Relaxed structures: P63/mmc Co(10-10) on P63/mmc Re(10-11)

4 cells of Co(10-10) on 3 of Re(10-11), with [2-423] along [1-10-1]; the film is strained by +3.1% and +2.3% in the plane and −3.0% along its normal. The learned potential PET-MAD placed the film on the substrate, for up to three pairs of terminations. DFT then relaxed up to 6 Å on each side of the interface, with the rest of the substrate held and the rest of the film rigid, and the same atoms of each slab alone.

The interface (Co48Re36), relaxed in r2SCAN+rVV10:
84
Lattice="-4.1265 -5.0456 0 4.1265 -5.0456 0 0 0 38.4" pbc="T T F"
Re -2.75 -5.032 7.456
Re 0.001 -5.032 7.456
Re 2.752 -5.032 7.456
Re -1.369 -7.367 7.735
Re 1.382 -7.367 7.735
Re 0.006 -2.321 7.735
Re 0 -8.933 9.441
Re -1.375 -3.888 9.441
Re 1.376 -3.888 9.441
Re -2.75 -6.214 9.75
Re 0.001 -6.214 9.75
Re 2.752 -6.214 9.75
Re -1.375 -7.825 11.557
Re 1.376 -7.825 11.557
Re 0.001 -2.78 11.557
Re -1.376 -5.113 11.91
Re 1.375 -5.113 11.91
Re -0.001 -0.067 11.91
Re -2.744 -6.671 13.652
Re 0.005 -6.684 13.666
Re 2.76 -6.684 13.665
Re -2.74 -3.963 13.998
Re 0.002 -3.979 13.992
Re 2.769 -3.977 13.992
Re -1.367 -5.565 15.769
Re 1.391 -5.597 15.776
Re 0.019 -0.519 15.763
Re 0.041 -7.913 16.126
Re -1.377 -2.868 16.127
Re 1.396 -2.897 16.052
Re -0.003 -4.452 17.81
Re 2.799 -4.444 17.811
Re -2.732 -4.348 18.043
Re -1.405 -6.796 18.092
Re 0.099 -1.742 18.078
Re 1.408 -6.679 18.28
Co -0.361 -8.152 19.848
Co -0.898 -3.106 19.849
Co -0.59 -5.58 20.033
Co 3.459 -5.57 20.029
Co 1.431 -4.24 20.202
Co 1.432 -1.845 20.398
Co -2.684 -4.41 20.648
Co 1.444 -6.842 20.727
Co -0.652 -6.892 22.014
Co -0.55 -4.303 22.017
Co 3.485 -4.303 22.02
Co -0.545 -1.842 22.009
Co -2.659 -5.635 22.639
Co 1.464 -5.551 22.63
Co 1.463 -3.088 22.579
Co 1.467 -8.148 22.685
Co -0.576 -8.133 24.101
Co -0.572 -5.613 24.069
Co 3.532 -5.613 24.07
Co -0.59 -3.088 24.098
Co 1.478 -6.86 24.738
Co -2.651 -4.37 24.748
Co 1.475 -4.335 24.737
Co 1.474 -1.846 24.726
Co -0.582 -6.873 26.159
Co -0.582 -4.35 26.159
Co 3.544 -4.35 26.159
Co -0.582 -1.827 26.159
Co 1.481 -8.134 26.85
Co -2.646 -5.611 26.85
Co 1.481 -5.611 26.85
Co 1.481 -3.088 26.85
Co -0.582 -8.134 28.232
Co -0.582 -5.611 28.232
Co 3.544 -5.611 28.232
Co -0.582 -3.088 28.232
Co 1.481 -6.872 28.922
Co -2.646 -4.35 28.922
Co 1.481 -4.35 28.922
Co 1.481 -1.827 28.922
Co -0.582 -6.873 30.304
Co -0.582 -4.35 30.304
Co 3.544 -4.35 30.304
Co -0.582 -1.827 30.304
Co 1.481 -8.134 30.995
Co -2.646 -5.611 30.995
Co 1.481 -5.611 30.995
Co 1.481 -3.088 30.995

The slab of P63/mmc Re(10-11) alone (Re36), relaxed in r2SCAN+rVV10:
36
Lattice="-4.1265 -5.0456 0 4.1265 -5.0456 0 0 0 24" pbc="T T F"
Re -2.75 -5.032 6.679
Re 0.001 -5.032 6.679
Re 2.752 -5.032 6.679
Re -1.369 -7.367 6.958
Re 1.382 -7.367 6.958
Re 0.006 -2.321 6.958
Re 0 -8.933 8.664
Re -1.375 -3.888 8.664
Re 1.376 -3.888 8.664
Re -2.75 -6.214 8.973
Re 0.001 -6.214 8.973
Re 2.752 -6.214 8.973
Re -1.375 -7.825 10.78
Re 1.376 -7.825 10.78
Re 0.001 -2.78 10.78
Re -1.376 -5.113 11.133
Re 1.375 -5.113 11.133
Re -0.001 -0.067 11.133
Re -2.751 -6.662 12.878
Re 0 -6.662 12.878
Re 2.751 -6.662 12.878
Re -2.751 -3.959 13.221
Re 0 -3.959 13.221
Re 2.751 -3.959 13.221
Re -1.376 -5.591 15.02
Re 1.375 -5.591 15.02
Re 0 -0.545 15.02
Re 0 -7.905 15.321
Re -1.376 -2.859 15.321
Re 1.375 -2.859 15.321
Re -2.75 -4.381 17.027
Re 0.001 -4.381 17.027
Re 2.752 -4.381 17.027
Re -1.375 -6.729 17.356
Re 1.376 -6.729 17.356
Re 0 -1.683 17.356

The strained slab of P63/mmc Co(10-10) alone (Co48), relaxed in r2SCAN+rVV10:
48
Lattice="-4.1265 -5.0456 0 4.1265 -5.0456 0 0 0 25.6" pbc="T T F"
Co -0.571 -8.15 7.343
Co -0.571 -5.627 7.343
Co 3.556 -5.627 7.343
Co -0.571 -3.104 7.343
Co 1.493 -6.888 7.879
Co -2.634 -4.365 7.879
Co 1.493 -4.365 7.879
Co 1.493 -1.843 7.879
Co -0.571 -6.888 9.335
Co -0.571 -4.365 9.335
Co 3.556 -4.366 9.335
Co -0.571 -1.843 9.335
Co 1.492 -8.15 9.964
Co -2.634 -5.627 9.964
Co 1.493 -5.627 9.964
Co 1.492 -3.104 9.964
Co -0.571 -8.15 11.427
Co -0.571 -5.627 11.427
Co 3.556 -5.627 11.427
Co -0.571 -3.104 11.427
Co 1.492 -6.888 12.071
Co -2.634 -4.365 12.071
Co 1.492 -4.365 12.071
Co 1.492 -1.843 12.071
Co -0.571 -6.888 13.491
Co -0.571 -4.365 13.491
Co 3.556 -4.366 13.491
Co -0.571 -1.843 13.491
Co 1.493 -8.15 14.182
Co -2.634 -5.627 14.182
Co 1.493 -5.627 14.182
Co 1.493 -3.104 14.182
Co -0.571 -8.15 15.563
Co -0.571 -5.627 15.563
Co 3.556 -5.627 15.563
Co -0.571 -3.104 15.563
Co 1.493 -6.888 16.254
Co -2.634 -4.365 16.254
Co 1.493 -4.365 16.254
Co 1.493 -1.843 16.254
Co -0.571 -6.888 17.636
Co -0.571 -4.365 17.636
Co 3.556 -4.366 17.636
Co -0.571 -1.843 17.636
Co 1.493 -8.15 18.327
Co -2.634 -5.627 18.327
Co 1.493 -5.627 18.327
Co 1.493 -3.104 18.327
